Relaxed structures: Cr3GaHfSe8

One point defect at a time was put into Cr3GaHfSe8: Cr vacancy; Se vacancy (next to 3 Cr); H interstitial. The perfect cell has 26 atoms. Its lattice was held, and the atoms relaxed.

Cr3GaHfSe8 (R3m), spin-polarized, relaxed in r2SCAN:
{"group": "R3m", "cell": {"a": 7.465, "c": 18.256}, "sites": [["Cr", "9b", 0.1747, 0.3493, 0.2067], ["Ga", "3a", 0, 0, 0.9994], ["Hf", "3a", 0, 0, 0.3937], ["Se", "3a", 0, 0, 0.1332], ["Se", "3a", 0, 0, 0.6168], ["Se", "9b", 0.1687, 0.3374, 0.465], ["Se", "9b", 0.1777, 0.3553, 0.9538]]}

Cr3GaHfSe8 (R3m), spin-polarized, relaxed in PBEsol:
{"group": "R3m", "cell": {"a": 7.354, "c": 17.928}, "sites": [["Cr", "9b", 0.175, 0.35, 0.206], ["Ga", "3a", 0, 0, 0.9978], ["Hf", "3a", 0, 0, 0.3963], ["Se", "3a", 0, 0, 0.1341], ["Se", "3a", 0, 0, 0.6174], ["Se", "9b", 0.173, 0.3459, 0.4658], ["Se", "9b", 0.1805, 0.3611, 0.9528]]}

A neutral Cr vacancy in Cr3GaHfSe8 (R3m), 26-atom cell, spin-polarized, relaxed in r2SCAN:
25
Lattice="3.7323 6.4645 0 3.7323 -6.4645 0 -3.7323 2.1548 -12.1709" pbc="T T T"
Se 1.789 3.277 -11.361
Se 0.022 -0.013 -11.26
Se -1.716 3.295 -11.316
Se 0.021 6.304 -11.316
Cr 0.03 2.042 -9.856
Cr 1.979 5.417 -9.856
Cr 1.786 -1.031 -9.832
Se 0.012 -2.163 -8.469
Se -1.864 1.076 -8.5
Se 1.879 1.071 -8.469
Se 0.02 4.298 -8.544
Hf -0.021 0.012 -7.058
Ga 0.13 4.234 -6.096
Se 1.79 -1.033 -5.263
Se -0.052 2.026 -5.204
Se 3.532 2.271 -5.21
Se 1.951 5.496 -5.204
Cr 1.952 1.138 -3.792
Cr 3.723 4.205 -3.792
Se 1.823 -3.152 -2.439
Se 0.019 -0.011 -2.439
Se 3.641 -0.003 -2.439
Se 1.834 3.251 -2.404
Hf 3.731 2.155 -1.097
Ga 0.074 -0.043 -0.041

A neutral Cr vacancy in Cr3GaHfSe8 (R3m), 26-atom cell, spin-polarized, relaxed in PBEsol:
25
Lattice="3.6769 6.3685 0 3.6769 -6.3685 0 -3.6769 2.1228 -11.9519" pbc="T T T"
Se 0.02 -0.012 -11.079
Se 1.76 3.23 -11.137
Se -1.659 3.273 -11.097
Se 0.013 6.168 -11.097
Cr 0.035 2 -9.67
Cr 1.962 5.338 -9.67
Cr 1.743 -1.006 -9.632
Se -1.872 1.081 -8.377
Se 0.022 4.233 -8.414
Se 0.009 -2.172 -8.315
Se 1.886 1.078 -8.315
Hf -0.03 0.017 -6.933
Ga 0.158 4.154 -5.956
Se 1.765 -1.019 -5.154
Se 3.386 2.291 -5.163
Se -0.083 1.959 -5.042
Se 1.939 5.461 -5.042
Cr 1.966 1.107 -3.712
Cr 3.701 4.112 -3.712
Se -0.047 0.027 -2.469
Se 1.841 -3.03 -2.398
Se 3.544 -0.079 -2.398
Se 1.796 3.209 -2.377
Hf 3.716 2.1 -1.128
Ga 0.097 -0.056 -0.067

A neutral Se vacancy (next to 3 Cr) in Cr3GaHfSe8 (R3m), 26-atom cell, spin-polarized, relaxed in r2SCAN:
{"group": "R3m", "cell": {"a": 7.465, "c": 36.513}, "sites": [["Cr", "9b", 0.1683, 0.3366, 0.898], ["Cr", "9b", 0.1743, 0.3486, 0.3966], ["Ga", "3a", 0, 0, 0.0024], ["Ga", "3a", 0, 0, 0.4999], ["Hf", "3a", 0, 0, 0.3022], ["Hf", "3a", 0, 0, 0.8028], ["Se", "3a", 0, 0, 0.4333], ["Se", "3a", 0, 0, 0.6915], ["Se", "3a", 0, 0, 0.9357], ["Se", "9b", 0.1682, 0.3364, 0.2662], ["Se", "9b", 0.1691, 0.3382, 0.7674], ["Se", "9b", 0.1776, 0.3551, 0.5225], ["Se", "9b", 0.179, 0.3581, 0.0231]]}

A neutral Se vacancy (next to 3 Cr) in Cr3GaHfSe8 (R3m), 26-atom cell, spin-polarized, relaxed in PBEsol:
{"group": "R3m", "cell": {"a": 7.354, "c": 35.856}, "sites": [["Cr", "9b", 0.0059, 0.503, 0.4349], ["Cr", "9b", 0.0161, 0.5081, 0.9365], ["Ga", "3a", 0, 0, 0.4992], ["Ga", "3a", 0, 0, 0.9969], ["Hf", "3a", 0, 0, 0.1986], ["Hf", "3a", 0, 0, 0.6987], ["Se", "3a", 0, 0, 0.0658], ["Se", "3a", 0, 0, 0.3089], ["Se", "3a", 0, 0, 0.5671], ["Se", "9b", 0.0118, 0.5059, 0.0675], ["Se", "9b", 0.0132, 0.5066, 0.5665], ["Se", "9b", 0.028, 0.514, 0.8101], ["Se", "9b", 0.0302, 0.5151, 0.3098]]}

A neutral H interstitial in Cr3GaHfSe8 (R3m), 26-atom cell, spin-polarized, relaxed in r2SCAN:
27
Lattice="3.7323 6.4645 0 3.7323 -6.4645 0 -3.7323 2.1548 -12.1709" pbc="T T T"
Ga -3.671 2.19 -12.115
Se 0.061 0.035 -11.285
Se -1.669 3.346 -11.341
Se 1.791 3.346 -11.341
Se 0.061 6.343 -11.341
Cr 1.842 -0.993 -9.88
Cr 0.061 2.092 -9.88
Cr 2.012 5.471 -9.88
Se 0.061 -2.149 -8.506
Se -1.831 1.127 -8.506
Se 1.953 1.127 -8.506
Se 0.061 4.345 -8.541
Hf 0.061 0.035 -7.208
H 3.793 2.19 -6.607
Ga 0.061 4.345 -6.096
Se 1.795 -0.966 -5.265
Se 0.061 2.038 -5.265
Se 2.059 5.498 -5.265
Se 3.793 2.19 -5.125
Cr 1.947 1.124 -3.769
Cr 5.639 1.124 -3.769
Cr 3.793 4.322 -3.769
Se 1.949 -3.184 -2.428
Se 0.061 0.035 -2.424
Se 3.793 0.01 -2.428
Se 1.905 3.28 -2.428
Hf 3.793 2.19 -1.117

A neutral H interstitial in Cr3GaHfSe8 (R3m), 26-atom cell, spin-polarized, relaxed in PBEsol:
27
Lattice="3.6769 6.3685 0 3.6769 -6.3685 0 -3.6769 2.1228 -11.9519" pbc="T T T"
Ga -3.617 2.158 -11.862
Se 0.06 0.035 -11.087
Se -1.609 3.317 -11.126
Se 1.729 3.317 -11.126
Se 0.06 6.207 -11.126
Cr 1.813 -0.978 -9.688
Cr 0.06 2.059 -9.688
Cr 1.983 5.391 -9.688
Se 0.06 -2.173 -8.377
Se -1.852 1.138 -8.377
Se 1.972 1.138 -8.377
Se 0.06 4.28 -8.392
Hf 0.06 0.035 -7.134
H 3.737 2.158 -6.499
Ga 0.06 4.28 -5.941
Se 1.731 -0.93 -5.152
Se 0.06 1.964 -5.152
Se 2.066 5.439 -5.152
Se 3.737 2.158 -4.987
Cr 1.921 1.109 -3.686
Cr 5.553 1.109 -3.686
Cr 3.737 4.255 -3.686
Se 1.977 -3.104 -2.407
Se 3.737 -0.056 -2.407
Se 0.06 0.035 -2.393
Se 1.82 3.264 -2.407
Hf 3.737 2.158 -1.171
